Relaxed structures from a DFT study of these cases:
- bis(cyclopentadienyl)dihydridomolybdenum adsorbed on a full inhibitor layer of (dimethylamino)trimethylsilane (bound by SiMe3(NMe2) + H* → SiC3H9* + C2H7N; 2.8 per nm²) on amorphous SiO2 with 4.1 OH per nm²
- the reaction O-H* + MoCp2H2 → O-MoH(C5H5)2* + H2 (MoCp2H2 = bis(cyclopentadienyl)dihydridomolybdenum) at a full inhibitor layer of (dimethylamino)trimethylsilane (bound by SiMe3(NMe2) + H* → SiC3H9* + C2H7N; 2.8 per nm²) on amorphous SiO2 with 4.1 OH per nm²
- the reaction O-[C3H9Si]* + MoCp2H2 → O-MoH(C5H5)2* + [C3H9Si]H (MoCp2H2 = bis(cyclopentadienyl)dihydridomolybdenum) at a full inhibitor layer of (dimethylamino)trimethylsilane (bound by SiMe3(NMe2) + H* → SiC3H9* + C2H7N; 2.8 per nm²) on amorphous SiO2 with 4.1 OH per nm²
- bis(cyclopentadienyl)dihydridomolybdenum adsorbed on a full inhibitor layer of (dimethylamino)trimethylsilane (bound by SiMe3(NMe2) + H* → SiC3H9* + C2H7N; 2.8 per nm²), less one molecule per cell, on amorphous SiO2 with 4.1 OH per nm²
- the reaction O-H* + MoCp2H2 → O-MoH(C5H5)2* + H2 (MoCp2H2 = bis(cyclopentadienyl)dihydridomolybdenum) at a full inhibitor layer of (dimethylamino)trimethylsilane (bound by SiMe3(NMe2) + H* → SiC3H9* + C2H7N; 2.8 per nm²), less one molecule per cell, on amorphous SiO2 with 4.1 OH per nm²
- the reaction O-[C3H9Si]* + MoCp2H2 → O-MoH(C5H5)2* + [C3H9Si]H (MoCp2H2 = bis(cyclopentadienyl)dihydridomolybdenum) at a full inhibitor layer of (dimethylamino)trimethylsilane (bound by SiMe3(NMe2) + H* → SiC3H9* + C2H7N; 2.8 per nm²), less one molecule per cell, on amorphous SiO2 with 4.1 OH per nm²

They can include metastable forms and reference structures, such as a clean host or a free molecule. Learned potentials proposed many of the starting structures, and made any amorphous part.

A slab (C22H56MoO60Si33), relaxed in r2SCAN+rVV10 with the first 34 atoms held:
172
Lattice="12.0481 0 0 -0.1842 12.0409 0 0 0 30" pbc="T T F"
H 6.495 8.504 6
H 1.397 2.37 6.221
H 5.891 4.253 6.189
H 11.44 11.547 6.236
O 0.269 11.591 6.618
O 0.771 2.226 6.933
O 8.161 3.645 7.092
H 10.633 4.226 7.212
Si 6.606 3.958 7.436
Si 6.571 8.685 7.449
Si 0.771 0.764 7.654
O 7.192 10.182 7.744
H 2.94 4.14 7.884
Si 9.444 3.98 8.027
O 5.941 2.668 8.148
O 7.549 7.546 8.092
O 5.076 8.57 8.086
O 2.237 0.405 8.21
O 6.488 5.182 8.481
O 9.145 0.083 8.704
O 11.695 0.874 8.784
O 9.067 5.368 8.81
O 3.884 10.753 8.875
O 9.703 2.679 8.951
Si 7.654 6.183 8.968
Si 7.948 10.878 9.001
Si 3.326 0.06 9.346
Si 10.2 1.178 9.301
Si 4.285 9.267 9.312
O 8.806 9.659 9.647
O 2.968 8.441 9.835
O 6.863 11.426 10.101
O 5.329 9.28 10.562
O 2.308 11.819 10.685
Si 3.003 4.301 9.329
O 2.993 5.896 9.47
O 4.466 1.167 9.662
Si 5.351 2.522 9.653
O 4.373 3.753 9.985
O 1.801 3.585 10.149
O 7.298 6.457 10.513
Si 2.838 7.024 10.586
O 6.544 2.649 10.743
O 10.336 1.105 10.908
Si 9.219 9.499 11.214
O 1.4 6.776 11.305
O 10.693 10.041 11.527
O 11.75 3.266 11.563
O 4.136 7.032 11.579
O 9.041 3.197 11.74
Si 1.318 3.31 11.674
O 9.027 7.977 11.694
Si 7.114 11.489 11.719
Si 10.449 2.381 11.917
Si 7.698 7.084 11.933
Si 4.987 8.39 11.909
Si 7.597 2.478 11.953
Si 2.009 0.289 12.137
O 7.898 0.895 12.058
O 8.203 10.381 12.094
O 1.996 1.924 12.222
O 0.315 11.86 12.388
O 6.427 7.955 12.519
O 1.737 4.566 12.643
Si 1.185 6.101 12.78
O 5.917 11.236 12.785
O 4.027 9.247 12.875
Si 11.388 10.667 12.85
O 8.043 5.963 13.026
O 2.753 11.592 13.25
O 10.674 1.892 13.428
O 7.034 2.898 13.413
O 0.227 9.434 13.42
O 11.754 6.046 13.451
O 1.94 7.204 13.715
O 10.318 11.35 13.884
Si 3.384 10.265 13.952
Si 1.149 8.489 14.367
Si 5.928 11.355 14.429
Si 10.162 0.8 14.502
H 4.205 3.527 14.617
Si 8.37 6.175 14.611
H 5.109 5.045 14.706
H 6.666 7.601 14.72
O 6.039 0.882 14.799
O 8.606 1.173 14.794
Si 7.209 1.99 14.761
O 9.736 7.046 14.76
Si 11.26 6.547 14.945
O 2.34 9.443 14.879
H 1.503 2.229 14.991
O 4.536 10.735 14.966
O 7.136 10.585 15.146
C 4.543 4.317 15.293
O 7.118 6.963 15.284
H 1.228 11.558 15.303
O 8.686 4.809 15.372
O 0.123 7.829 15.426
H 7.998 4.194 15.687
H 3.651 4.821 15.678
O 10.891 0.966 15.91
H 0.616 3.418 15.936
C 1.207 2.505 16.009
O 6.965 2.958 16.036
O 11.43 5.399 16.045
H 9.552 8.965 16.158
H 10.04 10.646 16.394
C 1.027 11.573 16.373
H 2.124 2.729 16.556
H 0.463 10.67 16.618
Si 0.269 1.077 16.742
Si 5.559 3.636 16.694
Si 7.613 10.393 16.746
C 9.383 9.857 16.761
H 1.99 11.517 16.885
H 4.311 1.509 16.988
H 6.591 8.158 17.074
H 8.36 0.709 17.346
H 10.119 3.013 17.289
H 6.719 5.726 17.387
H 2.941 9.142 17.474
H 5.461 9.436 17.535
H 6.636 0.395 17.587
C 4.643 2.326 17.634
C 6.509 9.131 17.556
Si 11.121 5.263 17.679
C 7.45 12.003 17.673
H 9.347 6.995 17.805
H 9.674 9.634 17.791
H 8.937 4.17 17.876
C 6.117 4.957 17.873
C 9.968 3.836 17.988
H 3.76 2.762 18.11
H 10.946 7.695 18.108
H 4.254 11.244 18.133
H 1.224 4.128 18.212
H 5.235 5.446 18.295
H 1.378 5.889 18.283
C 10.314 6.825 18.287
H 5.255 1.904 18.433
C 2.589 8.759 18.42
C 0.722 5.047 18.518
H 0.483 9.547 18.535
C 11.881 1.157 18.559
H 6.798 9.009 18.604
H 10.797 1.154 18.677
H 6.687 4.531 18.702
H 7.625 11.814 18.737
H 10.09 3.453 19.004
C 1.288 8.985 18.978
H 0.221 0.277 19.079
H 0.215 2.045 19.068
H 2.36 0.564 19.197
H 4.324 7.539 19.164
C 4.058 11.378 19.185
C 3.317 7.897 19.305
H 10.138 6.755 19.365
H 0.602 5.021 19.605
C 3.133 0.051 19.742
C 1.226 8.251 20.198
H 5.817 10.381 20.177
Mo 2.863 9.893 20.337
C 4.887 10.917 20.261
C 2.46 7.586 20.391
H 0.384 8.218 20.869
C 3.288 0.033 21.153
H 2.715 6.967 21.235
H 1.597 10.266 21.381
C 4.283 11.361 21.47
H 3.35 9.237 21.805
H 2.608 0.47 21.866
H 4.651 11.166 22.463

A slab (C22H56MoO60Si33), relaxed in r2SCAN+rVV10 with the first 34 atoms held:
172
Lattice="12.0481 0 0 -0.1842 12.0409 0 0 0 30" pbc="T T F"
H 6.495 8.504 6
H 1.397 2.37 6.221
H 5.891 4.253 6.189
H 11.44 11.547 6.236
O 0.269 11.591 6.618
O 0.771 2.226 6.933
O 8.161 3.645 7.092
H 10.633 4.226 7.212
Si 6.606 3.958 7.436
Si 6.571 8.685 7.449
Si 0.771 0.764 7.654
O 7.192 10.182 7.744
H 2.94 4.14 7.884
Si 9.444 3.98 8.027
O 5.941 2.668 8.148
O 7.549 7.546 8.092
O 5.076 8.57 8.086
O 2.237 0.405 8.21
O 6.488 5.182 8.481
O 9.145 0.083 8.704
O 11.695 0.874 8.784
O 9.067 5.368 8.81
O 3.884 10.753 8.875
O 9.703 2.679 8.951
Si 7.654 6.183 8.968
Si 7.948 10.878 9.001
Si 3.326 0.06 9.346
Si 10.2 1.178 9.301
Si 4.285 9.267 9.312
O 8.806 9.659 9.647
O 2.968 8.441 9.835
O 6.863 11.426 10.101
O 5.329 9.28 10.562
O 2.308 11.819 10.685
Si 3.004 4.301 9.328
O 2.996 5.896 9.466
O 4.466 1.167 9.662
Si 5.35 2.522 9.653
O 4.373 3.752 9.985
O 1.8 3.585 10.143
O 7.298 6.454 10.515
Si 2.838 7.022 10.582
O 6.541 2.647 10.747
O 10.333 1.103 10.909
Si 9.216 9.499 11.218
O 1.396 6.774 11.294
O 10.686 10.045 11.545
O 11.748 3.263 11.554
O 4.135 7.03 11.576
O 9.039 3.198 11.734
Si 1.316 3.308 11.667
O 9.022 7.977 11.695
Si 7.111 11.49 11.718
Si 10.446 2.382 11.914
Si 7.692 7.086 11.934
Si 4.982 8.39 11.908
Si 7.596 2.48 11.956
Si 2.006 0.285 12.136
O 7.894 0.896 12.067
O 8.199 10.381 12.096
O 1.994 1.922 12.214
O 0.313 11.857 12.392
O 6.424 7.962 12.516
O 1.732 4.565 12.635
Si 1.176 6.099 12.768
O 5.91 11.235 12.778
O 4.019 9.246 12.871
Si 11.381 10.673 12.868
O 8.021 5.974 13.042
O 2.749 11.588 13.25
O 10.669 1.903 13.428
O 7.043 2.905 13.418
O 11.742 6.046 13.432
O 0.211 9.435 13.442
O 1.931 7.2 13.703
O 10.323 11.368 13.907
Si 3.38 10.26 13.953
Si 1.143 8.479 14.371
Si 5.924 11.356 14.421
Si 10.171 0.823 14.521
H 4.181 3.472 14.573
Si 8.342 6.216 14.624
H 5.089 4.987 14.677
H 6.683 7.695 14.711
O 6.04 0.885 14.785
O 8.613 1.191 14.818
Si 7.208 1.995 14.765
H 1.515 2.211 14.777
O 9.73 7.055 14.753
Si 11.247 6.535 14.929
O 2.342 9.427 14.876
O 4.536 10.731 14.96
O 7.139 10.599 15.14
H 1.183 11.51 15.222
C 4.505 4.264 15.254
O 7.115 7.052 15.284
O 8.62 4.861 15.417
O 0.124 7.801 15.429
H 3.608 4.776 15.614
H 0.677 3.433 15.729
H 7.93 4.234 15.699
C 1.267 2.518 15.797
O 10.913 1.016 15.923
O 6.934 2.958 16.039
O 11.391 5.365 16.01
H 9.509 8.928 16.17
H 2.208 2.753 16.296
C 1.027 11.58 16.297
H 10.039 10.598 16.383
Si 0.358 1.135 16.644
H 0.417 10.725 16.599
Si 5.503 3.601 16.676
Si 7.611 10.421 16.743
C 9.364 9.831 16.763
H 1.998 11.484 16.788
H 4.341 1.417 16.998
H 6.404 8.267 17.076
H 10.058 2.947 17.3
H 6.573 5.742 17.34
H 8.492 0.694 17.382
H 3.15 8.972 17.352
H 6.74 0.512 17.502
C 4.609 2.272 17.624
Si 11.087 5.207 17.643
C 6.451 9.23 17.582
H 5.441 9.642 17.645
C 7.693 0.004 17.657
H 8.888 4.152 17.822
C 6.011 4.953 17.843
H 9.308 6.925 17.808
H 9.654 9.615 17.795
H 3.689 2.683 18.05
C 9.909 3.8 17.964
H 1.205 4.073 18.082
H 10.898 7.645 18.091
H 0.601 9.218 18.14
H 1.347 5.83 18.222
H 5.112 5.409 18.268
C 10.283 6.764 18.276
C 2.747 8.641 18.297
C 0.705 4.973 18.444
C 0.145 1.322 18.479
H 5.22 1.918 18.457
H 6.804 9.056 18.603
H 6.611 4.564 18.67
C 1.387 8.742 18.702
H 7.597 11.845 18.73
H 11.489 0.571 18.848
H 11.853 2.3 18.808
H 4.9 11.575 18.924
H 1.104 1.11 18.958
H 9.998 3.448 18.995
H 4.487 7.686 19.333
C 3.44 7.947 19.343
H 10.121 6.685 19.355
H 1.744 10.966 19.385
H 0.621 4.897 19.531
C 4.478 11.351 19.889
C 1.239 8.128 19.968
H 3.139 0.912 20.149
Mo 2.749 9.895 20.2
C 2.504 7.635 20.383
H 0.322 8.062 20.529
C 3.65 0.053 20.552
H 5.642 9.568 20.583
C 4.869 10.294 20.774
H 1.442 10.089 21.24
H 2.705 7.092 21.292
C 3.226 11.509 21.817
C 4.086 10.386 21.97
H 2.497 11.846 22.535
H 4.166 9.763 22.845

A slab (C22H56MoO60Si33), relaxed in r2SCAN+rVV10 with the first 34 atoms held:
172
Lattice="12.0481 0 0 -0.1842 12.0409 0 0 0 30" pbc="T T F"
H 6.495 8.504 6
H 1.397 2.37 6.221
H 5.891 4.253 6.189
H 11.44 11.547 6.236
O 0.269 11.591 6.618
O 0.771 2.226 6.933
O 8.161 3.645 7.092
H 10.633 4.226 7.212
Si 6.606 3.958 7.436
Si 6.571 8.685 7.449
Si 0.771 0.764 7.654
O 7.192 10.182 7.744
H 2.94 4.14 7.884
Si 9.444 3.98 8.027
O 5.941 2.668 8.148
O 7.549 7.546 8.092
O 5.076 8.57 8.086
O 2.237 0.405 8.21
O 6.488 5.182 8.481
O 9.145 0.083 8.704
O 11.695 0.874 8.784
O 9.067 5.368 8.81
O 3.884 10.753 8.875
O 9.703 2.679 8.951
Si 7.654 6.183 8.968
Si 7.948 10.878 9.001
Si 3.326 0.06 9.346
Si 10.2 1.178 9.301
Si 4.285 9.267 9.312
O 8.806 9.659 9.647
O 2.968 8.441 9.835
O 6.863 11.426 10.101
O 5.329 9.28 10.562
O 2.308 11.819 10.685
Si 3.003 4.301 9.328
O 2.997 5.896 9.466
O 4.466 1.166 9.662
Si 5.35 2.522 9.653
O 4.372 3.752 9.985
O 1.798 3.588 10.144
O 7.298 6.454 10.515
Si 2.837 7.023 10.582
O 6.54 2.648 10.746
O 10.332 1.104 10.909
Si 9.214 9.499 11.218
O 1.395 6.775 11.292
O 10.683 10.045 11.544
O 11.745 3.265 11.554
O 4.133 7.031 11.579
O 9.037 3.2 11.733
Si 1.313 3.31 11.667
O 9.02 7.977 11.696
Si 7.11 11.491 11.718
Si 10.444 2.384 11.913
Si 7.69 7.085 11.936
Si 4.98 8.392 11.908
Si 7.595 2.481 11.954
Si 2.003 0.287 12.135
O 7.893 0.897 12.066
O 8.196 10.381 12.096
O 1.991 1.923 12.213
O 0.309 11.86 12.388
O 6.422 7.962 12.517
O 1.728 4.567 12.636
Si 1.173 6.102 12.766
O 5.908 11.239 12.777
O 4.019 9.249 12.871
Si 11.378 10.675 12.866
O 8.019 5.974 13.044
O 2.743 11.589 13.251
O 10.666 1.906 13.428
O 7.042 2.909 13.416
O 11.738 6.051 13.428
O 0.209 9.439 13.443
O 1.928 7.202 13.702
O 10.319 11.37 13.904
Si 3.377 10.263 13.953
Si 1.141 8.482 14.37
Si 5.919 11.362 14.42
Si 10.166 0.825 14.519
H 4.173 3.476 14.581
Si 8.34 6.219 14.626
H 5.074 4.995 14.68
H 6.681 7.699 14.706
O 6.035 0.89 14.785
O 8.608 1.194 14.816
Si 7.205 1.999 14.764
H 1.51 2.189 14.796
O 9.728 7.058 14.753
Si 11.245 6.537 14.926
O 2.34 9.429 14.876
O 4.532 10.735 14.959
O 7.133 10.603 15.141
H 1.15 11.481 15.248
C 4.497 4.269 15.26
O 7.113 7.059 15.283
O 8.618 4.867 15.424
O 0.122 7.804 15.428
H 3.599 4.776 15.625
H 7.928 4.238 15.702
C 1.271 2.495 15.819
H 0.695 3.419 15.757
O 10.905 1.015 15.922
O 6.931 2.963 16.037
O 11.392 5.365 16.004
H 9.484 8.91 16.196
H 2.218 2.712 16.315
C 1.002 11.56 16.324
H 10.022 10.582 16.366
H 0.394 10.709 16.637
Si 0.341 1.122 16.662
Si 5.503 3.611 16.678
Si 7.597 10.422 16.745
C 9.348 9.826 16.769
H 1.977 11.469 16.808
H 4.345 1.427 17.012
H 6.368 8.278 17.06
H 10.098 2.936 17.289
H 6.566 5.759 17.331
H 8.48 0.693 17.388
H 3.097 8.977 17.361
H 6.728 0.516 17.499
C 4.614 2.285 17.634
Si 11.094 5.207 17.638
C 6.43 9.233 17.579
C 7.678 0.005 17.66
H 5.425 9.654 17.659
H 8.913 4.117 17.827
C 6.019 4.964 17.84
H 9.289 6.899 17.808
H 9.645 9.634 17.804
C 9.941 3.781 17.961
H 3.695 2.696 18.062
H 1.24 4.12 18.059
H 10.869 7.643 18.089
H 1.34 5.877 18.214
H 0.557 9.19 18.186
H 5.123 5.411 18.282
C 10.268 6.752 18.273
C 2.713 8.642 18.312
C 0.72 5.004 18.432
C 0.094 1.316 18.494
H 5.228 1.934 18.466
H 6.793 9.04 18.593
H 6.635 4.578 18.656
C 1.357 8.726 18.737
H 7.574 11.846 18.733
H 11.257 0.755 18.809
H -0.021 2.343 18.834
H 4.82 11.609 18.882
H 0.949 0.87 19.009
H 10.045 3.422 18.988
H 4.48 7.714 19.324
H 10.111 6.668 19.352
C 3.431 7.961 19.35
H 1.688 10.951 19.41
H 0.644 4.919 19.519
C 4.423 11.384 19.857
C 1.237 8.115 20.007
H 3.062 0.921 20.138
Mo 2.725 9.902 20.211
C 2.514 7.64 20.405
C 3.596 0.074 20.536
H 5.631 9.626 20.539
H 0.329 8.038 20.583
C 4.849 10.34 20.741
H 2.736 7.103 21.312
H 1.436 10.077 21.277
C 3.206 11.534 21.809
C 4.089 10.427 21.952
H 2.487 11.863 22.54
H 4.197 9.811 22.829

A slab (C12H44O60Si33), relaxed in r2SCAN+rVV10 with the first 34 atoms held:
149
Lattice="12.0481 0 0 -0.1842 12.0409 0 0 0 27.5" pbc="T T F"
H 6.495 8.504 6
H 1.397 2.37 6.221
H 5.891 4.253 6.189
H 11.44 11.547 6.235
O 0.269 11.591 6.618
O 0.771 2.226 6.933
O 8.161 3.645 7.092
H 10.633 4.226 7.212
Si 6.606 3.958 7.436
Si 6.571 8.685 7.449
Si 0.771 0.764 7.654
O 7.192 10.182 7.743
H 2.94 4.14 7.884
Si 9.444 3.98 8.027
O 5.941 2.668 8.148
O 7.549 7.546 8.092
O 5.076 8.57 8.086
O 2.237 0.405 8.21
O 6.488 5.182 8.481
O 9.145 0.083 8.704
O 11.695 0.874 8.784
O 9.067 5.368 8.81
O 3.884 10.753 8.875
O 9.703 2.679 8.951
Si 7.654 6.183 8.968
Si 7.948 10.878 9
Si 3.326 0.06 9.347
Si 10.2 1.178 9.301
Si 4.285 9.267 9.312
O 8.806 9.659 9.647
O 2.968 8.441 9.835
O 6.863 11.426 10.101
O 5.329 9.28 10.562
O 2.308 11.819 10.685
Si 3.006 4.3 9.327
O 3.006 5.895 9.462
O 4.468 1.165 9.662
Si 5.352 2.521 9.654
O 4.372 3.749 9.988
O 1.797 3.59 10.142
O 7.298 6.454 10.515
Si 2.842 7.021 10.578
O 6.542 2.647 10.749
O 10.332 1.102 10.909
Si 9.211 9.497 11.218
O 1.397 6.769 11.282
O 10.681 10.043 11.54
O 11.747 3.26 11.56
O 4.134 7.031 11.579
O 9.041 3.195 11.743
Si 1.315 3.308 11.665
O 9.019 7.976 11.7
Si 7.109 11.49 11.718
Si 10.447 2.376 11.92
Si 7.688 7.084 11.938
Si 4.981 8.392 11.909
Si 7.597 2.478 11.959
Si 2 0.287 12.133
O 7.894 0.894 12.068
O 8.195 10.38 12.097
O 1.994 1.922 12.209
O 0.302 11.864 12.38
O 6.42 7.961 12.52
O 1.732 4.564 12.634
Si 1.176 6.098 12.756
O 5.905 11.238 12.774
O 4.017 9.252 12.866
Si 11.381 10.673 12.858
O 8.015 5.971 13.044
O 2.729 11.589 13.256
O 10.673 1.894 13.434
O 7.045 2.902 13.423
O 11.739 6.05 13.412
O 0.222 9.438 13.423
O 1.931 7.196 13.694
Si 3.371 10.263 13.949
O 10.33 11.358 13.911
Si 1.146 8.479 14.356
Si 5.915 11.357 14.417
Si 10.173 0.812 14.525
H 4.227 3.526 14.599
Si 8.348 6.194 14.626
H 1.503 2.086 14.724
O 6.041 0.884 14.788
O 8.615 1.179 14.818
Si 7.213 1.988 14.768
H 5.109 5.05 14.764
O 9.732 7.039 14.755
H 6.693 7.68 14.767
Si 11.254 6.533 14.912
O 2.34 9.424 14.872
O 4.523 10.744 14.954
O 7.121 10.586 15.139
C 4.535 4.296 15.311
O 7.123 7.012 15.313
H 0.975 11.275 15.339
O 8.644 4.831 15.401
O 0.121 7.807 15.41
C 1.298 2.423 15.744
H 0.736 3.356 15.671
H 7.957 4.21 15.703
H 3.627 4.78 15.684
O 10.909 0.998 15.934
O 6.952 2.944 16.05
O 11.435 5.364 15.991
H 2.262 2.636 16.208
H 9.44 8.891 16.208
H 9.98 10.558 16.402
C 0.98 11.501 16.403
Si 0.357 1.1 16.649
Si 5.534 3.591 16.711
H 2.022 11.481 16.73
C 9.3 9.8 16.792
Si 7.552 10.4 16.754
H 0.449 10.692 16.913
H 4.34 1.424 16.971
H 6.417 8.22 17.171
H 8.368 0.711 17.346
H 10.093 3.021 17.379
H 6.682 5.674 17.41
H 5.323 9.585 17.43
H 6.636 0.432 17.578
C 4.612 2.257 17.623
Si 11.21 5.247 17.638
C 6.349 9.233 17.565
C 7.441 12.022 17.668
H 9.593 9.592 17.825
H 8.978 4.292 17.861
C 6.089 4.902 17.903
H 9.534 7.054 17.89
H 3.693 2.675 18.045
C 9.983 3.9 18.016
H 1.342 4.08 17.951
H 11.172 7.699 18.06
H 1.488 5.827 18.157
H 5.219 5.392 18.347
C 10.528 6.849 18.297
C 0.854 4.961 18.369
C 0.169 1.371 18.479
H 5.202 1.867 18.455
H 6.547 9.193 18.64
H 6.679 4.471 18.715
H 7.609 11.823 18.731
H 11.916 2.372 18.772
H 11.486 0.664 18.88
H 1.129 1.155 18.957
H 10.058 3.58 19.059
H 10.432 6.791 19.385
H 0.808 4.839 19.454

A slab (C12H44O60Si33), relaxed in r2SCAN+rVV10 with the first 34 atoms held:
149
Lattice="12.0481 0 0 -0.1842 12.0409 0 0 0 27.5" pbc="T T F"
H 6.495 8.504 6
H 1.397 2.37 6.221
H 5.891 4.253 6.189
H 11.44 11.547 6.235
O 0.269 11.591 6.618
O 0.771 2.226 6.933
O 8.161 3.645 7.092
H 10.633 4.226 7.212
Si 6.606 3.958 7.436
Si 6.571 8.685 7.449
Si 0.771 0.764 7.654
O 7.192 10.182 7.743
H 2.94 4.14 7.884
Si 9.444 3.98 8.027
O 5.941 2.668 8.148
O 7.549 7.546 8.092
O 5.076 8.57 8.086
O 2.237 0.405 8.21
O 6.488 5.182 8.481
O 9.145 0.083 8.704
O 11.695 0.874 8.784
O 9.067 5.368 8.81
O 3.884 10.753 8.875
O 9.703 2.679 8.951
Si 7.654 6.183 8.968
Si 7.948 10.878 9
Si 3.326 0.06 9.347
Si 10.2 1.178 9.301
Si 4.285 9.267 9.312
O 8.806 9.659 9.647
O 2.968 8.441 9.835
O 6.863 11.426 10.101
O 5.329 9.28 10.562
O 2.308 11.819 10.685
Si 3.01 4.299 9.33
O 3.028 5.895 9.463
O 4.474 1.16 9.662
Si 5.36 2.515 9.662
O 4.373 3.739 9.991
O 1.792 3.61 10.152
O 7.291 6.454 10.514
Si 2.855 7.022 10.576
O 6.541 2.637 10.778
O 10.333 1.091 10.907
Si 9.206 9.48 11.211
O 1.412 6.78 11.28
O 10.686 10.021 11.479
O 11.743 3.249 11.584
O 4.137 7.039 11.587
Si 1.31 3.319 11.675
O 9.013 7.962 11.704
Si 7.11 11.476 11.717
O 9.054 3.172 11.763
Si 10.456 2.346 11.94
Si 7.68 7.073 11.942
Si 4.979 8.402 11.917
Si 7.609 2.458 11.982
Si 1.985 0.304 12.121
O 7.903 0.873 12.081
O 8.192 10.362 12.095
O 1.992 1.935 12.212
O 0.287 11.872 12.335
O 6.416 7.957 12.528
O 1.721 4.577 12.646
Si 1.182 6.117 12.75
Si 11.4 10.644 12.788
O 5.894 11.233 12.764
O 4.007 9.26 12.878
O 8.006 5.945 13.037
O 2.709 11.613 13.247
O 0.276 9.419 13.306
O 10.687 1.83 13.445
O 11.724 6.11 13.354
O 7.106 2.863 13.47
O 1.94 7.199 13.711
Si 3.347 10.291 13.938
O 10.329 11.267 13.852
Si 1.145 8.502 14.321
Si 5.9 11.334 14.407
Si 10.23 0.706 14.517
Si 8.355 6.147 14.62
O 9.714 7.032 14.736
O 6.105 0.85 14.813
Si 7.296 1.932 14.803
H 4.277 3.428 14.754
H 5.19 4.941 14.775
H 6.665 7.583 14.767
O 8.686 1.098 14.868
Si 11.252 6.574 14.861
O 2.295 9.485 14.871
O 4.482 10.789 14.948
O 7.049 10.473 15.117
O 7.114 6.932 15.318
C 4.638 4.234 15.399
O 8.713 4.801 15.399
O 0.075 7.879 15.357
H 8.057 4.155 15.719
H 3.762 4.757 15.794
O 11.069 0.781 15.87
O 11.525 5.411 15.922
O 7.071 2.88 16.098
H 9.183 8.661 16.297
H 9.738 10.322 16.387
H 1.355 10.809 16.506
H 1.918 1.578 16.555
Si 5.687 3.574 16.784
C 9.066 9.594 16.845
Si 7.335 10.225 16.754
H 11.875 10.002 16.871
H 6.085 8.078 17.037
Si 11.911 0.431 17.249
H 4.44 1.456 17.16
C 0.496 10.808 17.175
H 0.796 2.724 17.28
H 10.566 3.09 17.282
H 5.054 9.49 17.332
H 8.074 0.551 17.357
C 1.197 1.717 17.366
H 6.875 5.671 17.406
C 6.056 9.076 17.47
H 6.355 0.203 17.574
H 1.831 4.576 17.618
Si 11.505 5.352 17.582
C 7.175 11.834 17.679
C 4.758 2.305 17.769
C 6.307 4.9 17.927
H 1.687 6.305 17.934
H 9.387 9.434 17.876
H 9.639 6.931 17.974
H 11.189 7.784 18.008
C 10.511 3.854 18.058
C 1.238 5.329 18.139
H 3.859 2.775 18.176
H 9.459 4.133 18.158
H 0.868 10.563 18.175
H 1.742 1.644 18.31
C 10.681 6.861 18.293
H 5.459 5.392 18.414
H 6.228 8.979 18.546
H 5.348 1.933 18.608
C 10.751 0.439 18.71
H 10.022 1.247 18.683
H 6.934 4.47 18.712
H 7.343 11.653 18.745
H 10.022 11.536 18.764
H 10.84 3.417 19.003
H 1.324 5.142 19.213
H 10.686 6.798 19.385
H 11.328 0.538 19.634
